Relaxed structures: Mg3TiZn8

In Mg3TiZn8, one Mg atom in 9 (next to 4 Mg and 12 Zn) was replaced by Cd, In or Sn. All runs used one cell of 36 atoms, in which the atoms and the lattice relaxed.

Mg3TiZn8 (P3m1), relaxed in r2SCAN:
{"group": "P3m1", "cell": {"a": 5.092, "c": 8.346}, "sites": [["Mg", "1a", 0, 0, 0.6166], ["Mg", "1a", 0, 0, 0.9968], ["Mg", "1b", "1/3", "2/3", 0.4838], ["Ti", "1b", "1/3", "2/3", 0.1123], ["Zn", "1c", "2/3", "1/3", 0.0595], ["Zn", "1c", "2/3", "1/3", 0.5629], ["Zn", "3d", 0.0081, 0.5041, 0.8113], ["Zn", "3d", 0.3279, 0.1639, 0.3039]]}

Mg3TiZn8 (P3m1), relaxed in PBEsol:
{"group": "P3m1", "cell": {"a": 5.07, "c": 8.319}, "sites": [["Mg", "1a", 0, 0, 0.0025], ["Mg", "1a", 0, 0, 0.3827], ["Mg", "1b", "1/3", "2/3", 0.5172], ["Ti", "1b", "1/3", "2/3", 0.8878], ["Zn", "1c", "2/3", "1/3", 0.4373], ["Zn", "1c", "2/3", "1/3", 0.9402], ["Zn", "3d", 0.0081, 0.5041, 0.1887], ["Zn", "3d", 0.328, 0.164, 0.6963]]}

Mg3TiZn8 (P3m1), relaxed in HSE06:
{"group": "P3m1", "cell": {"a": 5.157, "c": 8.434}, "sites": [["Mg", "1a", 0, 0, 0.0031], ["Mg", "1a", 0, 0, 0.3844], ["Mg", "1b", "1/3", "2/3", 0.5169], ["Ti", "1b", "1/3", "2/3", 0.8898], ["Zn", "1c", "2/3", "1/3", 0.4361], ["Zn", "1c", "2/3", "1/3", 0.9404], ["Zn", "3d", 0.0086, 0.5043, 0.1875], ["Zn", "3d", 0.3276, 0.1638, 0.6965]]}

Cd substituting for Mg (next to 4 Mg and 12 Zn) in Mg3TiZn8 (P3m1), 1 in 9, relaxed in r2SCAN:
{"group": "P31m", "cell": {"a": 8.82, "c": 8.352}, "sites": [["Cd", "1a", 0, 0, 0.3821], ["Mg", "1a", 0, 0, 0.0065], ["Mg", "2b", "1/3", "2/3", 0.0014], ["Mg", "2b", "1/3", "2/3", 0.3837], ["Mg", "3c", 0, 0.6692, 0.5162], ["Ti", "3c", 0, 0.6666, 0.8872], ["Zn", "3c", 0, 0.164, 0.6988], ["Zn", "3c", 0, 0.3351, 0.4375], ["Zn", "3c", 0, 0.3351, 0.9411], ["Zn", "3c", 0, 0.5045, 0.1893], ["Zn", "6d", 0.1639, 0.8285, 0.1876], ["Zn", "6d", 0.1697, 0.502, 0.6955]]}

Cd substituting for Mg (next to 4 Mg and 12 Zn) in Mg3TiZn8 (P3m1), 1 in 9, relaxed in PBEsol:
{"group": "P31m", "cell": {"a": 8.781, "c": 8.326}, "sites": [["Cd", "1a", 0, 0, 0.6186], ["Mg", "1a", 0, 0, 0.9941], ["Mg", "2b", "1/3", "2/3", 0.617], ["Mg", "2b", "1/3", "2/3", 0.9992], ["Mg", "3c", 0, 0.6695, 0.4828], ["Ti", "3c", 0, 0.6666, 0.1128], ["Zn", "3c", 0, 0.164, 0.3011], ["Zn", "3c", 0, 0.3348, 0.5623], ["Zn", "3c", 0, 0.3352, 0.0592], ["Zn", "3c", 0, 0.5044, 0.8106], ["Zn", "6d", 0.1637, 0.8286, 0.8125], ["Zn", "6d", 0.1696, 0.5019, 0.3043]]}

Cd substituting for Mg (next to 4 Mg and 12 Zn) in Mg3TiZn8 (P3m1), 1 in 9, relaxed in HSE06:
{"group": "P31m", "cell": {"a": 8.934, "c": 8.439}, "sites": [["Cd", "1a", 0, 0, 0.3836], ["Mg", "1a", 0, 0, 0.0067], ["Mg", "2b", "1/3", "2/3", 0.0013], ["Mg", "2b", "1/3", "2/3", 0.3847], ["Mg", "3c", 0, 0.6688, 0.5169], ["Ti", "3c", 0, 0.6666, 0.8894], ["Zn", "3c", 0, 0.1639, 0.6987], ["Zn", "3c", 0, 0.3352, 0.4365], ["Zn", "3c", 0, 0.3352, 0.9409], ["Zn", "3c", 0, 0.5048, 0.188], ["Zn", "6d", 0.1635, 0.8285, 0.1866], ["Zn", "6d", 0.1699, 0.5021, 0.6958]]}

In substituting for Mg (next to 4 Mg and 12 Zn) in Mg3TiZn8 (P3m1), 1 in 9, relaxed in r2SCAN:
{"group": "P31m", "cell": {"a": 8.836, "c": 8.365}, "sites": [["In", "1a", 0, 0, 0.3827], ["Mg", "1a", 0, 0, 0.0042], ["Mg", "2b", "1/3", "2/3", 0.0005], ["Mg", "2b", "1/3", "2/3", 0.3839], ["Mg", "3c", 0, 0.6666, 0.5183], ["Ti", "3c", 0, 0.6657, 0.888], ["Zn", "3c", 0, 0.1645, 0.6995], ["Zn", "3c", 0, 0.3354, 0.9412], ["Zn", "3c", 0, 0.3357, 0.4375], ["Zn", "3c", 0, 0.5041, 0.1897], ["Zn", "6d", 0.1646, 0.8272, 0.1858], ["Zn", "6d", 0.1705, 0.5012, 0.6958]]}

In substituting for Mg (next to 4 Mg and 12 Zn) in Mg3TiZn8 (P3m1), 1 in 9, relaxed in PBEsol:
{"group": "P31m", "cell": {"a": 8.796, "c": 8.345}, "sites": [["In", "1a", 0, 0, 0.3818], ["Mg", "1a", 0, 0, 0.0035], ["Mg", "2b", "1/3", "2/3", 0.3832], ["Mg", "2b", "1/3", "2/3", 0.9999], ["Mg", "3c", 0, 0.6668, 0.5195], ["Ti", "3c", 0, 0.6659, 0.8882], ["Zn", "3c", 0, 0.1644, 0.6997], ["Zn", "3c", 0, 0.3357, 0.4376], ["Zn", "3c", 0, 0.3357, 0.9408], ["Zn", "3c", 0, 0.504, 0.1896], ["Zn", "6d", 0.1645, 0.8273, 0.1857], ["Zn", "6d", 0.1703, 0.5012, 0.6959]]}

In substituting for Mg (next to 4 Mg and 12 Zn) in Mg3TiZn8 (P3m1), 1 in 9, relaxed in HSE06:
{"group": "P31m", "cell": {"a": 8.948, "c": 8.452}, "sites": [["In", "1a", 0, 0, 0.3836], ["Mg", "1a", 0, 0, 0.0043], ["Mg", "2b", "1/3", "2/3", 0.0003], ["Mg", "2b", "1/3", "2/3", 0.385], ["Mg", "3c", 0, 0.6662, 0.5191], ["Ti", "3c", 0, 0.6653, 0.89], ["Zn", "3c", 0, 0.1644, 0.6993], ["Zn", "3c", 0, 0.3347, 0.941], ["Zn", "3c", 0, 0.3353, 0.4366], ["Zn", "3c", 0, 0.5041, 0.1885], ["Zn", "6d", 0.1643, 0.8268, 0.1848], ["Zn", "6d", 0.1708, 0.5011, 0.6962]]}

Sn substituting for Mg (next to 4 Mg and 12 Zn) in Mg3TiZn8 (P3m1), 1 in 9, relaxed in r2SCAN:
{"group": "P31m", "cell": {"a": 8.849, "c": 8.381}, "sites": [["Mg", "1a", 0, 0, 0.9943], ["Mg", "2b", "1/3", "2/3", 0.0013], ["Mg", "2b", "1/3", "2/3", 0.6161], ["Mg", "3c", 0, 0.6666, 0.4804], ["Sn", "1a", 0, 0, 0.6185], ["Ti", "3c", 0, 0.667, 0.1118], ["Zn", "3c", 0, 0.1646, 0.2973], ["Zn", "3c", 0, 0.3364, 0.5623], ["Zn", "3c", 0, 0.3378, 0.0586], ["Zn", "3c", 0, 0.5038, 0.8098], ["Zn", "6d", 0.1654, 0.8258, 0.8161], ["Zn", "6d", 0.171, 0.5007, 0.3045]]}

Sn substituting for Mg (next to 4 Mg and 12 Zn) in Mg3TiZn8 (P3m1), 1 in 9, relaxed in PBEsol:
{"group": "P31m", "cell": {"a": 8.811, "c": 8.356}, "sites": [["Mg", "1a", 0, 0, 0.9953], ["Mg", "2b", "1/3", "2/3", 0.0016], ["Mg", "2b", "1/3", "2/3", 0.6168], ["Mg", "3c", 0, 0.6665, 0.4795], ["Sn", "1a", 0, 0, 0.6187], ["Ti", "3c", 0, 0.667, 0.1116], ["Zn", "3c", 0, 0.1646, 0.2974], ["Zn", "3c", 0, 0.3363, 0.5622], ["Zn", "3c", 0, 0.3377, 0.059], ["Zn", "3c", 0, 0.5038, 0.8102], ["Zn", "6d", 0.1652, 0.8262, 0.816], ["Zn", "6d", 0.1708, 0.5008, 0.3043]]}

Sn substituting for Mg (next to 4 Mg and 12 Zn) in Mg3TiZn8 (P3m1), 1 in 9, relaxed in HSE06:
{"group": "P31m", "cell": {"a": 8.954, "c": 8.487}, "sites": [["Mg", "1a", 0, 0, 0.0068], ["Mg", "2b", "1/3", "2/3", 0.3845], ["Mg", "2b", "1/3", "2/3", 0.9981], ["Mg", "3c", 0, 0.6667, 0.5213], ["Sn", "1a", 0, 0, 0.3824], ["Ti", "3c", 0, 0.6683, 0.89], ["Zn", "3c", 0, 0.1645, 0.7041], ["Zn", "3c", 0, 0.335, 0.4367], ["Zn", "3c", 0, 0.3405, 0.9408], ["Zn", "3c", 0, 0.5042, 0.19], ["Zn", "6d", 0.1651, 0.8261, 0.1822], ["Zn", "6d", 0.1712, 0.5004, 0.6952]]}
